Relaxed structures from a DFT study of these cases:
- MoO2Cl2 adsorbed on a full inhibitor layer of 1,2,4-triazole (bound by triazole → C2H2N3* + ½ H2; 5.6 per nm²) on bare TiN(100)
- the reaction MoO2Cl2 → MoO2Cl* + Cl* at a full inhibitor layer of 1,2,4-triazole (bound by triazole → C2H2N3* + ½ H2; 5.6 per nm²) on bare TiN(100)
- the reaction [C2H2N3]* + MoO2Cl2 → Cl* + [C2H2N3]MoO2Cl* at a full inhibitor layer of 1,2,4-triazole (bound by triazole → C2H2N3* + ½ H2; 5.6 per nm²) on bare TiN(100)
- MoO2Cl2 adsorbed on a full inhibitor layer of 1,2,4-triazole (bound by triazole → C2H2N3* + ½ H2; 5.6 per nm²), less one molecule per cell, on bare TiN(100)
- the reaction MoO2Cl2 → MoO2Cl* + Cl* at a full inhibitor layer of 1,2,4-triazole (bound by triazole → C2H2N3* + ½ H2; 5.6 per nm²), less one molecule per cell, on bare TiN(100)
- the reaction [C2H2N3]* + MoO2Cl2 → Cl* + [C2H2N3]MoO2Cl* at a full inhibitor layer of 1,2,4-triazole (bound by triazole → C2H2N3* + ½ H2; 5.6 per nm²), less one molecule per cell, on bare TiN(100)

They can include metastable forms and reference structures, such as a clean host or a free molecule. Learned potentials proposed many of the starting structures, and made any amorphous part.

A slab (C18Cl2H18MoN107O2Ti80, net moment 1 μB), relaxed in r2SCAN+rVV10 with the first 80 atoms held:
228
Lattice="13.3585 0 0 0 13.3585 0 0 0 25" pbc="T T F"
N 0 0 6
N 6.679 0 6
Ti 4.676 0.668 6
Ti 11.355 0.668 6
N 2.672 1.336 6
N 9.351 1.336 6
Ti 0.668 2.004 6
Ti 7.347 2.004 6
N 5.343 2.672 6
N 12.023 2.672 6
Ti 3.34 3.34 6
Ti 10.019 3.34 6
N 1.336 4.008 6
N 8.015 4.008 6
Ti 6.011 4.676 6
Ti 12.691 4.676 6
N 4.008 5.343 6
N 10.687 5.343 6
Ti 2.004 6.011 6
Ti 8.683 6.011 6
N 0 6.679 6
N 6.679 6.679 6
Ti 4.676 7.347 6
Ti 11.355 7.347 6
N 2.672 8.015 6
N 9.351 8.015 6
Ti 0.668 8.683 6
Ti 7.347 8.683 6
N 5.343 9.351 6
N 12.023 9.351 6
Ti 3.34 10.019 6
Ti 10.019 10.019 6
N 1.336 10.687 6
N 8.015 10.687 6
Ti 6.011 11.355 6
Ti 12.691 11.355 6
N 4.008 12.023 6
N 10.687 12.023 6
Ti 2.004 12.691 6
Ti 8.683 12.691 6
Ti 0 0 8.112
Ti 6.679 0 8.112
N 4.676 0.668 8.112
N 11.355 0.668 8.112
Ti 2.672 1.336 8.112
Ti 9.351 1.336 8.112
N 0.668 2.004 8.112
N 7.347 2.004 8.112
Ti 5.343 2.672 8.112
Ti 12.023 2.672 8.112
N 3.34 3.34 8.112
N 10.019 3.34 8.112
Ti 1.336 4.008 8.112
Ti 8.015 4.008 8.112
N 6.011 4.676 8.112
N 12.691 4.676 8.112
Ti 4.008 5.343 8.112
Ti 10.687 5.343 8.112
N 2.004 6.011 8.112
N 8.683 6.011 8.112
Ti 0 6.679 8.112
Ti 6.679 6.679 8.112
N 4.676 7.347 8.112
N 11.355 7.347 8.112
Ti 2.672 8.015 8.112
Ti 9.351 8.015 8.112
N 0.668 8.683 8.112
N 7.347 8.683 8.112
Ti 5.343 9.351 8.112
Ti 12.023 9.351 8.112
N 3.34 10.019 8.112
N 10.019 10.019 8.112
Ti 1.336 10.687 8.112
Ti 8.015 10.687 8.112
N 6.011 11.355 8.112
N 12.691 11.355 8.112
Ti 4.008 12.023 8.112
Ti 10.687 12.023 8.112
N 2.004 12.691 8.112
N 8.683 12.691 8.112
N 0.007 0.005 10.249
Ti 4.674 0.67 10.23
Ti 11.353 0.672 10.213
N 9.351 1.33 10.249
Ti 0.675 2.008 10.216
Ti 7.358 1.991 10.222
N 5.356 2.667 10.249
Ti 3.358 3.341 10.222
Ti 10.022 3.343 10.247
Ti 6.025 4.671 10.21
Ti 12.691 4.672 10.233
Ti 1.999 6.014 10.245
N 6.683 6.676 10.241
Ti 11.356 7.349 10.242
Ti 4.674 7.376 10.239
Ti 0.665 8.685 10.239
Ti 7.324 8.682 10.232
Ti 10.024 10.015 10.23
Ti 5.995 11.325 10.241
Ti 12.688 11.37 10.223
Ti 8.665 12.674 10.224
N 2.677 1.338 10.257
N 12.023 2.674 10.25
N 1.347 4.013 10.251
N 8.026 4.003 10.257
N 10.692 5.343 10.271
N 4.012 5.355 10.255
Ti 8.698 6.009 10.259
N 13.356 6.678 10.266
N 2.666 8.02 10.251
N 9.345 8.014 10.264
N 5.33 9.352 10.258
N 12.025 9.356 10.258
Ti 3.339 10.026 10.252
N 1.334 10.693 10.271
N 8.012 10.674 10.256
N 4.005 12.027 10.27
N 10.678 12.025 10.251
Ti 2.009 12.693 10.256
N 6.671 13.343 10.259
N 11.347 0.671 12.193
N 0.688 2.012 12.198
N 6.021 4.671 12.194
N 4.665 0.72 12.276
N 7.372 1.944 12.273
N 3.408 3.368 12.266
N 12.723 4.63 12.284
Ti 4.033 5.326 12.338
Ti 6.692 6.666 12.324
N 4.659 7.38 12.274
N 11.336 7.393 12.304
Ti 2.656 8.004 12.341
N 0.662 8.658 12.271
N 7.295 8.657 12.268
N 10.058 10.048 12.28
N 6.02 11.304 12.278
N 12.658 11.415 12.261
N 8.631 12.646 12.275
Ti 0.006 0.018 12.379
Ti 9.344 1.327 12.368
Ti 2.677 1.368 12.385
Ti 5.383 2.663 12.368
Ti 12.028 2.658 12.379
N 10.03 3.323 12.424
Ti 1.356 4.021 12.366
Ti 8.036 3.997 12.373
Ti 10.691 5.332 12.397
N 2.008 5.994 12.38
N 8.688 6.006 12.43
Ti 13.344 6.675 12.387
Ti 9.359 8 12.377
Ti 12.023 9.374 12.379
N 3.319 10.044 12.351
Ti 8.009 10.648 12.374
Ti 1.315 10.717 12.394
Ti 3.994 12.043 12.391
Ti 10.667 12.044 12.377
N 1.998 12.711 12.444
Ti 6.682 13.33 12.376
Ti 5.309 9.366 12.624
N 9.64 0.627 14.367
N 13.016 0.723 14.366
N 12.406 1.958 14.367
N 2.369 2.144 14.416
N 6.122 2.985 14.405
N 1.764 3.379 14.373
N 7.332 3.642 14.375
N 4.81 5.659 14.431
N 11.43 5.653 14.431
N 6.043 6.29 14.371
N 12.63 6.327 14.434
N 9.001 8.682 14.376
N 12.697 9.776 14.406
N 8.399 9.922 14.399
N 0.541 10.448 14.387
N 4.721 12.441 14.402
N 10.287 12.77 14.395
N 5.981 12.991 14.403
O 5.163 9.417 14.486
Cl 2.494 8.02 14.786
C 6.19 6.938 15.5
C 9.456 0.963 15.645
C 1.728 3.806 15.637
C 7.575 3.989 15.637
C 4.293 5.982 15.592
C 9.369 8.445 15.638
C 13.25 0.446 15.651
C 2.64 1.937 15.707
C 12.334 2.313 15.653
C 5.759 2.977 15.688
C 11.117 5.495 15.717
C 12.92 6.531 15.722
C 12.423 9.589 15.7
C 8.457 10.319 15.668
C 0.876 10.605 15.664
C 4.371 12.369 15.685
C 10.439 12.484 15.691
C 6.276 13.203 15.689
H 7.056 7.528 15.756
H 8.97 1.883 15.935
H 8.442 4.561 15.92
H 1.264 4.74 15.913
H 3.344 5.624 15.947
H 9.874 7.537 15.931
H 7.21 0.275 16.009
H 4.846 2.526 16.036
H 11.913 3.252 15.971
H 10.233 4.968 16.038
H 0.442 7.068 16.037
H 11.533 9.094 16.044
H 1.788 11.083 15.968
H 8.04 11.254 16.004
H 10.934 11.591 16.038
H 3.42 11.981 16.006
H 0.349 12.883 15.971
H 3.114 1.036 16.064
Mo 4.481 8.909 16.16
N 5.088 6.828 16.303
N 9.923 0.054 16.502
N 12.843 1.404 16.483
N 2.275 2.949 16.5
N 6.634 3.59 16.494
N 9.064 9.436 16.473
N 13.348 10.096 16.519
N 5.301 12.833 16.523
N 12.009 6.022 16.558
O 3.308 9.724 17.023
Cl 6.214 9.44 17.536

A slab (C18Cl2H18MoN107O2Ti80), relaxed in r2SCAN+rVV10 with the first 80 atoms held:
228
Lattice="13.3585 0 0 0 13.3585 0 0 0 25" pbc="T T F"
N 0 0 6
N 6.679 0 6
Ti 4.676 0.668 6
Ti 11.355 0.668 6
N 2.672 1.336 6
N 9.351 1.336 6
Ti 0.668 2.004 6
Ti 7.347 2.004 6
N 5.343 2.672 6
N 12.023 2.672 6
Ti 3.34 3.34 6
Ti 10.019 3.34 6
N 1.336 4.008 6
N 8.015 4.008 6
Ti 6.011 4.676 6
Ti 12.691 4.676 6
N 4.008 5.343 6
N 10.687 5.343 6
Ti 2.004 6.011 6
Ti 8.683 6.011 6
N 0 6.679 6
N 6.679 6.679 6
Ti 4.676 7.347 6
Ti 11.355 7.347 6
N 2.672 8.015 6
N 9.351 8.015 6
Ti 0.668 8.683 6
Ti 7.347 8.683 6
N 5.343 9.351 6
N 12.023 9.351 6
Ti 3.34 10.019 6
Ti 10.019 10.019 6
N 1.336 10.687 6
N 8.015 10.687 6
Ti 6.011 11.355 6
Ti 12.691 11.355 6
N 4.008 12.023 6
N 10.687 12.023 6
Ti 2.004 12.691 6
Ti 8.683 12.691 6
Ti 0 0 8.112
Ti 6.679 0 8.112
N 4.676 0.668 8.112
N 11.355 0.668 8.112
Ti 2.672 1.336 8.112
Ti 9.351 1.336 8.112
N 0.668 2.004 8.112
N 7.347 2.004 8.112
Ti 5.343 2.672 8.112
Ti 12.023 2.672 8.112
N 3.34 3.34 8.112
N 10.019 3.34 8.112
Ti 1.336 4.008 8.112
Ti 8.015 4.008 8.112
N 6.011 4.676 8.112
N 12.691 4.676 8.112
Ti 4.008 5.343 8.112
Ti 10.687 5.343 8.112
N 2.004 6.011 8.112
N 8.683 6.011 8.112
Ti 0 6.679 8.112
Ti 6.679 6.679 8.112
N 4.676 7.347 8.112
N 11.355 7.347 8.112
Ti 2.672 8.015 8.112
Ti 9.351 8.015 8.112
N 0.668 8.683 8.112
N 7.347 8.683 8.112
Ti 5.343 9.351 8.112
Ti 12.023 9.351 8.112
N 3.34 10.019 8.112
N 10.019 10.019 8.112
Ti 1.336 10.687 8.112
Ti 8.015 10.687 8.112
N 6.011 11.355 8.112
N 12.691 11.355 8.112
Ti 4.008 12.023 8.112
Ti 10.687 12.023 8.112
N 2.004 12.691 8.112
N 8.683 12.691 8.112
Ti 4.669 0.671 10.231
Ti 11.35 0.671 10.216
Ti 0.674 2.006 10.219
Ti 7.357 1.988 10.234
Ti 3.356 3.348 10.23
Ti 6.032 4.672 10.219
Ti 12.694 4.671 10.241
N 4.009 5.343 10.246
Ti 1.997 6.019 10.248
N 6.682 6.675 10.242
Ti 4.65 7.336 10.214
Ti 0.672 8.676 10.245
Ti 7.365 8.665 10.214
N 5.334 9.352 10.23
Ti 3.3 10.033 10.235
Ti 10.025 10.022 10.231
N 8.012 10.676 10.25
Ti 6.012 11.367 10.219
Ti 12.695 11.367 10.23
Ti 8.668 12.679 10.227
N 0.004 0.005 10.252
N 2.676 1.339 10.253
N 9.35 1.334 10.254
N 5.354 2.669 10.252
N 12.021 2.675 10.253
Ti 10.02 3.347 10.256
N 1.346 4.012 10.26
N 8.025 4.003 10.263
N 10.694 5.344 10.279
Ti 8.699 6.005 10.268
N 13.354 6.677 10.266
Ti 11.35 7.35 10.251
N 2.664 8.019 10.264
N 9.355 8.013 10.26
N 12.027 9.355 10.261
N 1.324 10.693 10.272
N 4.002 12.023 10.259
N 10.68 12.024 10.252
Ti 2.007 12.694 10.255
N 6.671 13.356 10.258
N 11.341 0.666 12.198
N 0.684 2.009 12.204
N 6.02 4.684 12.216
N 4.659 7.376 12.243
Ti 5.322 9.347 12.204
N 4.662 0.705 12.291
N 7.369 1.951 12.285
N 3.402 3.366 12.272
N 12.722 4.629 12.291
Ti 4.028 5.351 12.332
Ti 6.685 6.677 12.322
N 11.339 7.395 12.308
N 0.674 8.654 12.283
N 7.299 8.656 12.258
N 3.338 10.042 12.35
N 10.045 10.048 12.3
N 6.027 11.305 12.267
N 12.658 11.414 12.271
N 8.624 12.651 12.268
Ti 0.002 0.022 12.382
Ti 2.687 1.348 12.372
Ti 9.346 1.326 12.375
Ti 5.376 2.672 12.367
Ti 12.025 2.666 12.38
N 10.029 3.327 12.431
Ti 1.364 4 12.381
Ti 8.029 4.008 12.383
Ti 10.693 5.345 12.41
N 2.008 5.998 12.394
N 8.684 6.014 12.443
Ti 0.005 6.672 12.385
Ti 2.666 8.023 12.449
Ti 9.348 8.019 12.378
Ti 12.015 9.368 12.377
Ti 1.315 10.711 12.402
Ti 8.005 10.655 12.364
Ti 3.998 12.015 12.377
Ti 10.667 12.036 12.376
N 1.997 12.704 12.434
Ti 6.656 13.33 12.381
N 9.639 0.598 14.382
N 12.981 0.729 14.377
N 12.379 1.965 14.367
N 2.395 2.067 14.391
N 6.107 2.992 14.416
N 1.776 3.295 14.409
N 7.306 3.666 14.397
N 4.761 5.709 14.431
N 12.686 6.326 14.414
N 5.926 6.455 14.413
N 8.974 8.711 14.416
N 12.667 9.758 14.399
N 8.268 9.893 14.431
N 0.521 10.408 14.424
N 4.733 12.252 14.394
N 10.235 12.716 14.398
N 5.908 12.969 14.444
N 11.462 5.698 14.454
Cl 2.786 8.169 14.791
C 12.162 2.263 15.649
C 6.1 6.924 15.622
C 13.067 0.39 15.665
C 9.312 0.85 15.65
C 2.615 1.758 15.67
C 5.751 2.942 15.7
C 1.672 3.616 15.701
C 7.557 3.977 15.667
C 4.304 5.753 15.655
C 13.033 6.532 15.686
C 9.068 8.336 15.691
C 12.354 9.534 15.677
C 7.978 10.117 15.714
C 0.827 10.517 15.715
C 4.442 11.95 15.658
C 10.204 12.326 15.675
C 6.197 13.07 15.744
C 11.188 5.571 15.753
H 8.833 1.771 15.949
H 6.913 7.561 15.936
H 3.597 11.334 15.92
H 3.091 0.834 15.967
H 4.842 2.472 16.037
H 11.709 3.192 15.957
H 1.184 4.52 16.035
H 8.431 4.535 15.96
H 3.412 5.258 16.001
H 0.593 7.036 15.954
H 9.59 7.439 15.992
H 11.45 9.027 15.973
H 7.42 10.978 16.048
H 10.616 11.385 16.005
H 0.127 12.81 15.99
H 7.068 0.227 16.112
H 10.291 5.09 16.111
H 1.732 10.989 16.058
N 12.573 1.315 16.49
N 2.196 2.699 16.521
N 6.623 3.546 16.519
N 5.109 6.503 16.452
N 8.458 9.174 16.538
N 13.268 9.998 16.534
N 5.316 12.447 16.538
N 9.632 13.219 16.488
N 12.128 6.073 16.559
Cl 4.536 9.417 18.23
Mo 4.696 7.174 18.354
O 3.254 6.42 18.766
O 5.919 6.701 19.399

A slab (C18Cl2H18MoN107O2Ti80), relaxed in r2SCAN+rVV10 with the first 80 atoms held:
228
Lattice="13.3585 0 0 0 13.3585 0 0 0 25" pbc="T T F"
N 0 0 6
N 6.679 0 6
Ti 4.676 0.668 6
Ti 11.355 0.668 6
N 2.672 1.336 6
N 9.351 1.336 6
Ti 0.668 2.004 6
Ti 7.347 2.004 6
N 5.343 2.672 6
N 12.023 2.672 6
Ti 3.34 3.34 6
Ti 10.019 3.34 6
N 1.336 4.008 6
N 8.015 4.008 6
Ti 6.011 4.676 6
Ti 12.691 4.676 6
N 4.008 5.343 6
N 10.687 5.343 6
Ti 2.004 6.011 6
Ti 8.683 6.011 6
N 0 6.679 6
N 6.679 6.679 6
Ti 4.676 7.347 6
Ti 11.355 7.347 6
N 2.672 8.015 6
N 9.351 8.015 6
Ti 0.668 8.683 6
Ti 7.347 8.683 6
N 5.343 9.351 6
N 12.023 9.351 6
Ti 3.34 10.019 6
Ti 10.019 10.019 6
N 1.336 10.687 6
N 8.015 10.687 6
Ti 6.011 11.355 6
Ti 12.691 11.355 6
N 4.008 12.023 6
N 10.687 12.023 6
Ti 2.004 12.691 6
Ti 8.683 12.691 6
Ti 0 0 8.112
Ti 6.679 0 8.112
N 4.676 0.668 8.112
N 11.355 0.668 8.112
Ti 2.672 1.336 8.112
Ti 9.351 1.336 8.112
N 0.668 2.004 8.112
N 7.347 2.004 8.112
Ti 5.343 2.672 8.112
Ti 12.023 2.672 8.112
N 3.34 3.34 8.112
N 10.019 3.34 8.112
Ti 1.336 4.008 8.112
Ti 8.015 4.008 8.112
N 6.011 4.676 8.112
N 12.691 4.676 8.112
Ti 4.008 5.343 8.112
Ti 10.687 5.343 8.112
N 2.004 6.011 8.112
N 8.683 6.011 8.112
Ti 0 6.679 8.112
Ti 6.679 6.679 8.112
N 4.676 7.347 8.112
N 11.355 7.347 8.112
Ti 2.672 8.015 8.112
Ti 9.351 8.015 8.112
N 0.668 8.683 8.112
N 7.347 8.683 8.112
Ti 5.343 9.351 8.112
Ti 12.023 9.351 8.112
N 3.34 10.019 8.112
N 10.019 10.019 8.112
Ti 1.336 10.687 8.112
Ti 8.015 10.687 8.112
N 6.011 11.355 8.112
N 12.691 11.355 8.112
Ti 4.008 12.023 8.112
Ti 10.687 12.023 8.112
N 2.004 12.691 8.112
N 8.683 12.691 8.112
Ti 4.668 0.669 10.231
Ti 11.351 0.671 10.215
Ti 0.675 2.006 10.218
Ti 7.357 1.986 10.231
Ti 3.354 3.349 10.232
Ti 6.03 4.677 10.229
Ti 12.694 4.671 10.24
N 4.01 5.343 10.246
Ti 1.999 6.019 10.246
N 6.682 6.676 10.246
Ti 4.648 7.336 10.21
Ti 11.349 7.35 10.249
Ti 0.673 8.675 10.245
Ti 7.364 8.664 10.214
N 5.333 9.353 10.231
Ti 3.301 10.032 10.234
Ti 10.024 10.021 10.229
Ti 6.012 11.367 10.218
Ti 12.694 11.367 10.23
Ti 8.668 12.678 10.225
N 0.004 0.004 10.251
N 2.677 1.339 10.254
N 9.351 1.333 10.251
N 5.354 2.67 10.252
N 12.022 2.674 10.253
Ti 10.021 3.347 10.256
N 1.346 4.012 10.259
N 8.024 4.004 10.254
N 10.694 5.344 10.279
Ti 8.699 6.006 10.266
N 13.354 6.676 10.267
N 2.663 8.019 10.264
N 9.354 8.013 10.261
N 12.027 9.355 10.262
N 1.324 10.693 10.273
N 8.012 10.675 10.251
N 4.003 12.023 10.262
N 10.68 12.024 10.252
Ti 2.008 12.694 10.254
N 6.672 13.356 10.255
N 11.342 0.666 12.198
N 0.687 2.009 12.203
N 6.023 4.679 12.24
N 4.656 7.379 12.23
Ti 5.319 9.35 12.206
N 4.662 0.702 12.29
N 7.369 1.953 12.282
Ti 5.382 2.667 12.342
N 3.4 3.368 12.275
N 12.721 4.628 12.29
Ti 4.022 5.36 12.339
Ti 6.679 6.685 12.333
N 11.338 7.394 12.308
N 0.675 8.652 12.282
N 7.298 8.659 12.258
N 10.047 10.049 12.298
N 6.027 11.306 12.268
N 12.658 11.414 12.27
N 8.626 12.65 12.268
Ti 0.001 0.019 12.38
Ti 2.686 1.346 12.371
Ti 9.346 1.325 12.37
Ti 12.021 2.664 12.381
N 10.033 3.324 12.43
Ti 1.362 3.994 12.378
Ti 8.036 4.002 12.352
Ti 10.696 5.344 12.409
N 2.006 6 12.392
N 8.682 6.015 12.444
Ti 0.006 6.67 12.386
Ti 9.348 8.016 12.38
Ti 12.013 9.371 12.377
N 3.337 10.041 12.353
Ti 1.319 10.71 12.402
Ti 8.006 10.653 12.367
Ti 4 12.02 12.382
Ti 10.664 12.038 12.377
N 1.998 12.704 12.437
Ti 6.66 13.326 12.377
Ti 2.664 8.025 12.469
N 9.643 0.608 14.38
N 12.991 0.722 14.371
N 12.384 1.957 14.368
N 2.399 2.07 14.4
N 1.765 3.29 14.412
N 7.361 3.634 14.4
N 4.736 5.754 14.413
N 12.682 6.329 14.415
N 5.903 6.492 14.424
N 8.981 8.706 14.407
N 12.668 9.759 14.396
N 8.281 9.891 14.429
N 0.526 10.401 14.418
N 4.747 12.268 14.406
N 10.233 12.724 14.401
N 5.927 12.977 14.437
N 6.162 2.95 14.46
N 11.464 5.69 14.463
Cl 2.801 8.136 14.789
C 7.59 4.094 15.61
C 13.147 0.409 15.658
C 9.37 0.891 15.654
C 2.689 1.805 15.674
C 12.235 2.278 15.654
C 5.765 3.027 15.716
C 1.719 3.651 15.695
C 4.418 5.541 15.668
C 13.041 6.533 15.683
C 6.206 6.69 15.689
C 9.097 8.337 15.683
C 12.356 9.539 15.675
C 8.016 10.122 15.717
C 0.838 10.505 15.709
C 4.463 11.993 15.679
C 10.25 12.364 15.687
C 6.228 13.097 15.732
C 11.206 5.554 15.766
H 8.436 4.704 15.876
H 0.599 7.043 15.943
H 3.188 0.895 15.978
H 8.917 1.826 15.95
H 11.798 3.212 15.97
H 1.238 4.561 16.023
H 3.559 4.974 15.987
H 7.058 7.257 16.033
H 9.627 7.444 15.98
H 11.447 9.041 15.974
H 1.751 10.963 16.048
H 3.613 11.393 15.962
H 10.67 11.428 16.023
H 0.226 12.835 15.978
H 7.109 0.25 16.085
H 4.852 2.597 16.097
H 10.325 5.056 16.14
H 7.466 10.986 16.058
N 12.694 1.347 16.491
N 2.304 2.771 16.517
N 6.62 3.746 16.474
N 5.319 6.086 16.517
N 8.508 9.182 16.536
N 13.276 9.995 16.53
N 5.347 12.498 16.543
N 9.716 13.279 16.501
N 12.15 6.059 16.564
Mo 6.104 4.998 18.27
O 7.763 5.076 18.551
O 5.456 3.6 18.936
Cl 5.231 6.673 19.52

A slab (C18H18N107Ti80), relaxed in r2SCAN+rVV10 with the first 80 atoms held:
223
Lattice="13.3585 0 0 0 13.3585 0 0 0 25" pbc="T T F"
N 0 0 6
N 6.679 0 6
Ti 4.676 0.668 6
Ti 11.355 0.668 6
N 2.672 1.336 6
N 9.351 1.336 6
Ti 0.668 2.004 6
Ti 7.347 2.004 6
N 5.343 2.672 6
N 12.023 2.672 6
Ti 3.34 3.34 6
Ti 10.019 3.34 6
N 1.336 4.008 6
N 8.015 4.008 6
Ti 6.011 4.676 6
Ti 12.691 4.676 6
N 4.008 5.343 6
N 10.687 5.343 6
Ti 2.004 6.011 6
Ti 8.683 6.011 6
N 0 6.679 6
N 6.679 6.679 6
Ti 4.676 7.347 6
Ti 11.355 7.347 6
N 2.672 8.015 6
N 9.351 8.015 6
Ti 0.668 8.683 6
Ti 7.347 8.683 6
N 5.343 9.351 6
N 12.023 9.351 6
Ti 3.34 10.019 6
Ti 10.019 10.019 6
N 1.336 10.687 6
N 8.015 10.687 6
Ti 6.011 11.355 6
Ti 12.691 11.355 6
N 4.008 12.023 6
N 10.687 12.023 6
Ti 2.004 12.691 6
Ti 8.683 12.691 6
Ti 0 0 8.112
Ti 6.679 0 8.112
N 4.676 0.668 8.112
N 11.355 0.668 8.112
Ti 2.672 1.336 8.112
Ti 9.351 1.336 8.112
N 0.668 2.004 8.112
N 7.347 2.004 8.112
Ti 5.343 2.672 8.112
Ti 12.023 2.672 8.112
N 3.34 3.34 8.112
N 10.019 3.34 8.112
Ti 1.336 4.008 8.112
Ti 8.015 4.008 8.112
N 6.011 4.676 8.112
N 12.691 4.676 8.112
Ti 4.008 5.343 8.112
Ti 10.687 5.343 8.112
N 2.004 6.011 8.112
N 8.683 6.011 8.112
Ti 0 6.679 8.112
Ti 6.679 6.679 8.112
N 4.676 7.347 8.112
N 11.355 7.347 8.112
Ti 2.672 8.015 8.112
Ti 9.351 8.015 8.112
N 0.668 8.683 8.112
N 7.347 8.683 8.112
Ti 5.343 9.351 8.112
Ti 12.023 9.351 8.112
N 3.34 10.019 8.112
N 10.019 10.019 8.112
Ti 1.336 10.687 8.112
Ti 8.015 10.687 8.112
N 6.011 11.355 8.112
N 12.691 11.355 8.112
Ti 4.008 12.023 8.112
Ti 10.687 12.023 8.112
N 2.004 12.691 8.112
N 8.683 12.691 8.112
Ti 4.668 0.666 10.236
Ti 11.35 0.67 10.218
Ti 0.676 2.011 10.224
Ti 7.355 1.992 10.236
Ti 3.361 3.351 10.224
Ti 6.027 4.677 10.222
Ti 12.689 4.668 10.242
N 4.008 5.346 10.247
Ti 1.99 5.995 10.238
Ti 4.681 7.325 10.191
N 2.663 8.02 10.237
Ti 0.641 8.683 10.224
Ti 7.365 8.666 10.213
N 5.334 9.354 10.228
Ti 10.03 10.021 10.235
Ti 3.309 10.056 10.24
Ti 6.017 11.369 10.216
Ti 12.698 11.368 10.234
Ti 8.669 12.68 10.227
N 0.005 0.004 10.251
N 6.672 0 10.257
N 2.677 1.34 10.257
N 9.35 1.335 10.256
N 5.355 2.67 10.257
N 12.022 2.672 10.258
Ti 10.021 3.346 10.257
N 1.344 4.006 10.26
N 8.024 4.004 10.267
N 10.69 5.342 10.283
Ti 8.691 6.006 10.265
N 6.687 6.675 10.252
N 13.352 6.674 10.259
Ti 11.346 7.344 10.253
N 9.354 8.013 10.267
N 12.019 9.356 10.259
N 1.325 10.691 10.269
N 8.015 10.676 10.253
N 4.005 12.029 10.265
N 10.681 12.024 10.256
Ti 2.007 12.691 10.252
N 11.344 0.665 12.199
N 0.686 2.007 12.205
N 6.013 4.691 12.215
N 4.645 7.397 12.215
Ti 2.662 8.019 12.221
Ti 5.32 9.352 12.201
N 4.662 0.712 12.292
N 7.367 1.952 12.288
N 3.404 3.376 12.267
N 12.723 4.625 12.292
N 11.336 7.393 12.309
N 0.675 8.643 12.273
N 7.294 8.654 12.254
N 10.048 10.05 12.301
N 6.026 11.306 12.267
N 12.669 11.407 12.29
N 8.626 12.65 12.269
Ti 0.01 0.007 12.377
Ti 2.687 1.347 12.378
Ti 9.345 1.328 12.378
Ti 5.372 2.683 12.384
Ti 12.032 2.655 12.392
N 10.031 3.326 12.436
Ti 1.365 4.004 12.388
Ti 8.033 4.009 12.392
Ti 10.699 5.343 12.413
Ti 4.015 5.36 12.364
N 2.012 6.016 12.412
N 8.678 6.014 12.446
Ti 0.006 6.671 12.374
Ti 6.669 6.675 12.375
Ti 9.345 8.016 12.39
Ti 12.024 9.372 12.378
N 3.334 10.009 12.411
Ti 1.33 10.689 12.398
Ti 8.008 10.66 12.371
Ti 3.999 12.013 12.391
Ti 10.668 12.037 12.383
N 2.003 12.701 12.431
Ti 6.66 13.332 12.38
N 9.639 0.609 14.378
N 13.01 0.686 14.36
N 12.404 1.921 14.385
N 2.406 2.074 14.385
N 6.087 3.058 14.413
N 1.783 3.301 14.407
N 7.313 3.685 14.386
N 4.638 5.854 14.372
N 12.708 6.33 14.405
N 5.861 6.488 14.391
N 8.957 8.711 14.41
N 12.702 9.733 14.412
N 8.28 9.911 14.419
N 0.616 10.259 14.433
N 4.742 12.299 14.41
N 10.24 12.729 14.4
N 5.937 12.983 14.425
N 11.486 5.701 14.461
C 4.065 6.154 15.542
C 13.123 0.316 15.637
C 9.339 0.882 15.649
C 7.541 4.07 15.641
C 5.912 7.117 15.572
C 2.613 1.756 15.665
C 12.213 2.188 15.679
C 5.693 3.114 15.688
C 1.668 3.611 15.701
C 13.077 6.523 15.672
C 9.09 8.371 15.693
C 12.397 9.483 15.687
C 8.055 10.182 15.707
C 0.968 10.26 15.721
C 4.415 12.132 15.692
C 10.238 12.361 15.684
C 6.205 13.192 15.717
C 11.235 5.561 15.765
H 3.099 5.766 15.822
H 8.865 1.807 15.943
H 8.422 4.624 15.921
H 0.637 7.025 15.94
H 6.764 7.698 15.889
H 0.195 12.729 15.93
H 3.095 0.838 15.964
H 4.752 2.713 16.028
H 11.765 3.108 16.02
H 1.172 4.507 16.041
H 9.589 7.464 16.001
H 11.45 9.061 15.986
H 7.532 11.068 16.036
H 10.659 11.427 16.02
H 3.52 11.618 15.998
H 7.083 0.358 16.054
H 10.343 5.08 16.136
H 1.934 10.595 16.059
N 4.82 6.932 16.321
N 12.642 1.22 16.491
N 2.182 2.688 16.518
N 6.572 3.725 16.49
N 8.548 9.254 16.537
N 0.019 9.799 16.539
N 5.29 12.672 16.542
N 9.681 13.265 16.494
N 12.189 6.058 16.557
